Relaxed surfaces of Cr3Te12Cd2Al4 (C2/m)

Miller indices refer to the conventional cell with roughly a = 7.3 Å, b = 12.6 Å, c = 14.2 Å, beta = 99.8°. A slab's termination, or an adsorbate's site, needn't be the most stable one. Unless it was free, the lattice is the bulk crystal's, which may come from another functional.

A (001) slab (4 Al, 2 Cd, 3 Cr and 12 Te atoms, net moment 10 μB), relaxed in r2SCAN+rVV10:
21
Lattice="7.2582 0 0 -3.6312 6.2846 0 0 0 24.865" pbc="T T F"
Te 3.797 2.11 7.182
Te -0.073 4.343 7.182
Te 3.548 6.148 7.202
Cd 1.216 2.106 8.297
Al 4.834 0.017 8.36
Al -2.404 4.194 8.36
Te 4.817 0.026 10.99
Te -2.387 4.184 10.99
Te 1.198 2.075 11.079
Cr 0 0 12.432
Cr 3.592 2.116 12.432
Cr 0.035 4.169 12.432
Te 2.43 4.21 13.786
Te 6.014 2.101 13.875
Te -1.19 6.258 13.875
Al 6.031 2.09 16.505
Al -1.207 6.267 16.505
Cd 2.411 4.178 16.568
Te 0.079 0.137 17.663
Te 3.7 1.941 17.683
Te -0.17 4.175 17.683
